Relaxed surfaces of Sr2LaCu3O7 (Pmmm)

Miller indices refer to the conventional cell with roughly a = 3.8 Å, b = 3.9 Å, c = 11.7 Å. A slab's termination, or an adsorbate's site, needn't be the most stable one. Unless it was free, the lattice is the bulk crystal's, which may come from another functional.

A (001) slab (6 Cu, 2 La, 14 O and 4 Sr atoms), relaxed in r2SCAN with the first 10 atoms held:
26
Lattice="5.4054 0 0 -0.1691 5.4028 0 0 0 25.3294" pbc="T T F"
O 2.703 0 11.707
O -0.085 2.701 11.707
Sr 0 0 11.937
Sr 2.618 2.701 11.937
Cu 2.703 0 13.8
Cu -0.085 2.701 13.8
O 1.309 1.351 14.016
O 3.927 4.052 14.016
O 4.012 1.351 14.071
O 1.225 4.052 14.071
O 2.703 0 7.957
O -0.085 2.701 7.957
Sr 0 0 8.098
Sr 2.618 2.701 8.098
O 1.309 1.351 9.847
O 3.927 4.052 9.847
Cu 2.703 0 9.862
Cu -0.085 2.701 9.862
La 0 0 15.75
La 2.618 2.701 15.75
O 4.012 1.351 17.204
O 1.225 4.052 17.204
O 1.309 1.351 17.255
O 3.927 4.052 17.255
Cu 2.703 0 17.545
Cu -0.085 2.701 17.545

A (103) slab (24 Cu, 8 La, 56 O and 16 Sr atoms), relaxed in r2SCAN:
104
Lattice="7.7631 0 0 0 16.1503 0 0 0 26.2688" pbc="T T F"
O 1.941 9.937 8.093
O 5.822 9.937 8.093
O 1.941 1.187 8.398
O 5.822 1.187 8.398
O 0 13.628 8.732
O 3.882 13.628 8.732
La 0 11.019 8.833
La 3.882 11.019 8.833
Cu 1.941 8.406 9.105
Cu 5.822 8.406 9.105
Cu 1.941 13.697 9.095
Cu 5.822 13.697 9.095
Sr 0 0.117 9.217
Sr 3.882 0.117 9.217
O 0 8.432 9.222
O 3.882 8.432 9.222
Cu 1.941 2.648 9.389
Cu 5.822 2.647 9.389
O 0 2.728 9.611
O 3.882 2.728 9.611
Sr 0 5.327 9.576
Sr 3.882 5.327 9.576
O 1.941 12.089 10.107
O 5.822 12.089 10.107
O 1.941 7.007 10.42
O 5.822 7.007 10.421
O 1.941 4.143 10.493
O 5.822 4.143 10.493
O 1.941 14.965 10.648
O 5.822 14.965 10.648
O 0 10.72 11.338
O 3.882 10.72 11.338
Cu 1.941 10.867 11.523
Cu 5.822 10.867 11.523
La 0 8.25 11.653
La 3.882 8.25 11.653
Sr 0 13.542 11.666
Sr 3.882 13.542 11.666
O 0 0.179 11.947
Cu 1.941 0.186 11.885
O 3.882 0.179 11.947
Cu 5.822 0.186 11.885
Cu 1.941 5.655 11.96
Cu 5.822 5.655 11.96
Sr 0 2.906 12.128
Sr 3.882 2.906 12.128
O 0 5.794 12.06
O 3.882 5.794 12.06
O 1.941 9.335 12.707
O 5.822 9.335 12.707
O 1.941 12.355 13.119
O 5.822 12.355 13.119
O 1.941 1.543 13.15
O 5.822 1.543 13.15
O 1.941 4.564 13.562
O 5.822 4.564 13.561
Sr 0 10.992 14.141
Sr 3.882 10.992 14.141
O 0 8.105 14.209
O 3.882 8.105 14.209
Cu 1.941 8.244 14.309
Cu 5.822 8.244 14.309
O 0 13.72 14.322
O 3.882 13.72 14.322
Cu 1.941 13.713 14.384
Cu 5.822 13.713 14.384
Sr 0 0.356 14.602
Sr 3.882 0.356 14.602
La 0 5.648 14.616
La 3.882 5.648 14.616
Cu 1.941 3.032 14.745
Cu 5.822 3.032 14.745
O 0 3.179 14.931
O 3.882 3.179 14.931
O 1.941 15.084 15.621
O 5.822 15.084 15.621
O 1.941 6.891 15.848
O 5.822 6.891 15.848
O 1.941 9.755 15.776
O 5.822 9.755 15.776
O 1.941 1.81 16.162
O 5.822 1.81 16.162
Sr 0 8.572 16.693
Sr 3.882 8.572 16.693
O 0 11.171 16.658
O 3.882 11.171 16.658
Cu 1.941 11.251 16.88
Cu 5.822 11.251 16.88
O 0 5.467 17.047
O 3.882 5.467 17.047
Sr 0 13.781 17.051
Sr 3.882 13.781 17.051
Cu 1.941 0.201 17.174
Cu 5.822 0.201 17.174
Cu 1.941 5.493 17.164
Cu 5.822 5.493 17.164
La 0 2.879 17.436
La 3.882 2.879 17.436
O 0 0.271 17.537
O 3.882 0.271 17.537
O 1.941 12.712 17.87
O 5.822 12.712 17.87
O 1.941 3.962 18.175
O 5.822 3.962 18.175

A (101) slab (18 Cu, 6 La, 42 O and 12 Sr atoms), relaxed in r2SCAN:
78
Lattice="7.7631 0 0 0 12.1496 0 0 0 25.3565" pbc="T T F"
O 0 1.041 7.762
O 3.882 1.041 7.762
Cu 1.941 1.443 7.968
Cu 5.822 1.443 7.968
Sr 0 7.353 8.445
Sr 3.882 7.353 8.445
O 1.941 9.357 8.44
O 5.822 9.357 8.44
La 0 11.028 8.888
La 3.882 11.028 8.888
O 1.941 3.072 8.952
O 5.822 3.072 8.952
Cu 1.941 4.841 9.273
Cu 5.822 4.84 9.273
O 1.941 0.17 9.489
O 5.822 0.17 9.489
O 0 4.986 9.463
O 3.882 4.986 9.463
O 1.941 6.65 9.704
O 5.822 6.65 9.705
Sr 0 2.386 10.304
Sr 3.882 2.386 10.304
Cu 1.941 8.779 10.298
Cu 5.822 8.779 10.298
O 0 8.915 10.339
O 3.882 8.915 10.339
O 0 11.885 11.256
O 3.882 11.885 11.256
Cu 1.941 12.068 11.374
Cu 5.822 12.068 11.374
Sr 0 6.279 11.696
Sr 3.882 6.279 11.696
O 1.941 1.973 12.141
O 5.822 1.973 12.141
O 1.941 8.332 12.185
O 5.822 8.332 12.185
O 0 3.745 12.678
Cu 1.941 3.745 12.678
O 3.882 3.745 12.678
Cu 5.822 3.745 12.678
La 0 9.82 12.678
La 3.882 9.82 12.678
O 1.941 5.517 13.216
O 5.822 5.517 13.216
O 1.941 11.308 13.172
O 5.822 11.308 13.172
Sr 0 1.212 13.661
Sr 3.882 1.212 13.661
Cu 1.941 7.572 13.983
Cu 5.822 7.572 13.983
O 0 7.754 14.101
O 3.882 7.754 14.101
O 0 10.725 15.017
O 3.882 10.725 15.017
Sr 0 5.105 15.052
Sr 3.882 5.105 15.052
Cu 1.941 10.861 15.059
Cu 5.822 10.861 15.059
O 1.941 0.84 15.652
O 5.822 0.84 15.652
O 0 2.504 15.894
O 3.882 2.504 15.894
O 1.941 7.32 15.868
O 5.822 7.32 15.868
Cu 1.941 2.65 16.084
Cu 5.822 2.65 16.084
O 1.941 4.419 16.404
O 5.822 4.419 16.404
La 0 8.612 16.469
La 3.882 8.612 16.469
Sr 0 0.138 16.912
Sr 3.882 0.138 16.912
O 1.941 10.283 16.916
O 5.822 10.283 16.916
Cu 1.941 6.048 17.389
Cu 5.822 6.048 17.389
O 0 6.45 17.595
O 3.882 6.45 17.595

A (112) slab (30 Cu, 10 La, 70 O and 20 Sr atoms), relaxed in r2SCAN with the first 48 atoms held:
130
Lattice="5.4054 0 0 0.3383 25.507 0 0 0 28.7508" pbc="T T F"
O 1.225 7.314 12.481
O 3.927 7.264 12.458
O 4.096 20.017 12.458
O 1.394 20.067 12.481
O 2.534 4.6 12.703
Cu 5.321 11 12.714
O 2.703 17.354 12.703
Cu 5.49 23.754 12.714
Sr 5.236 4.808 12.8
Sr 5.405 17.562 12.8
O 1.14 2.371 13.152
O 1.309 15.125 13.152
Sr 2.618 12.688 13.503
Sr 2.787 25.441 13.503
O 5.152 0.143 13.601
Cu 2.534 6.496 13.59
O 5.321 12.896 13.601
Cu 2.703 19.249 13.59
O 1.225 10.182 13.823
O 3.927 10.232 13.846
O 1.394 22.936 13.823
O 4.096 22.986 13.846
Cu 5.152 1.799 14.375
La 5.236 8.176 14.375
Cu 5.321 14.553 14.375
La 5.405 20.929 14.375
O 1.14 6.119 14.905
O 3.843 6.169 14.928
O 1.309 18.873 14.905
O 4.012 18.923 14.928
O 5.152 3.456 15.15
Sr 2.449 3.664 15.247
Cu 2.534 9.856 15.161
O 5.321 16.209 15.15
Sr 2.618 16.417 15.247
Cu 2.703 22.609 15.161
O 3.758 1.227 15.599
O 3.927 13.98 15.599
Cu 5.152 5.352 16.037
Sr 5.236 11.544 15.95
O 2.534 11.752 16.048
Cu 5.321 18.105 16.037
Sr 5.405 24.297 15.95
O 2.703 24.505 16.048
O 3.843 9.038 16.27
O 1.14 9.088 16.293
O 1.309 21.841 16.293
O 4.012 21.792 16.27
Cu 0.356 0.639 8.427
Cu 0.526 13.392 8.427
O 0.252 2.465 8.535
O 1.599 11.925 8.526
O 0.422 15.219 8.535
O 1.768 24.679 8.526
Sr 2.961 2.11 8.884
Sr 3.13 14.864 8.885
O 4.261 12.711 9.055
O 4.43 25.464 9.055
La 5.33 10.436 9.459
La 5.499 23.189 9.459
Cu 5.432 3.94 9.62
Cu 5.601 16.694 9.62
O 1.185 8.529 10.129
O 4.016 8.469 10.107
Cu 2.714 12.06 10.075
O 4.185 21.223 10.107
O 1.354 21.283 10.129
Cu 2.883 24.814 10.075
O 0.236 5.535 10.378
O 0.405 18.289 10.378
Sr 2.644 6.119 10.532
Sr 2.813 18.873 10.532
O 3.912 3.412 10.731
O 4.081 16.165 10.731
O 2.457 1.26 11.127
O 2.626 14.013 11.128
Cu 5.306 7.739 11.173
O 1.243 11.389 11.243
Cu 5.475 20.492 11.173
O 1.412 24.143 11.243
Sr 5.247 1.033 11.32
O 3.995 11.334 11.339
Sr 5.416 13.786 11.32
O 4.164 24.087 11.339
Cu 2.5 2.94 11.917
La 2.599 9.371 11.886
Cu 2.669 15.694 11.917
La 2.768 22.125 11.886
Cu 2.359 0.673 16.799
Cu 2.528 13.426 16.799
La 2.474 6.997 16.88
La 2.643 19.75 16.88
Sr 5.073 2.572 17.445
O 1.084 5.019 17.392
Sr 5.242 15.325 17.445
O 1.253 17.772 17.392
O 3.834 4.981 17.491
O 4.003 17.734 17.491
O 2.448 2.348 17.583
Cu 5.188 8.639 17.591
O 2.617 15.102 17.583
Cu 5.358 21.393 17.591
O 0.758 0.364 17.803
O 0.928 13.117 17.803
O 5.114 10.741 18.284
O 5.283 23.494 18.284
Sr 2.508 10.233 18.37
Sr 2.677 22.986 18.37
O 3.908 7.843 18.623
O 1.053 7.858 18.638
O 1.222 20.612 18.638
O 4.077 20.596 18.624
Cu 2.369 4.255 18.66
Cu 2.538 17.008 18.659
Cu 4.989 12.374 19.026
Cu 5.159 25.128 19.026
La 5.156 5.901 19.307
La 5.325 18.654 19.307
O 3.346 12.04 19.647
O 3.516 24.794 19.647
O 0.845 3.703 19.702
O 1.014 16.456 19.702
Sr 2.009 1.323 19.866
Sr 2.178 14.076 19.866
O 4.925 1.167 20.121
O 5.094 13.92 20.121
O 3.504 4.385 20.192
O 3.673 17.138 20.192
Cu 4.617 2.942 20.272
Cu 4.787 15.695 20.272
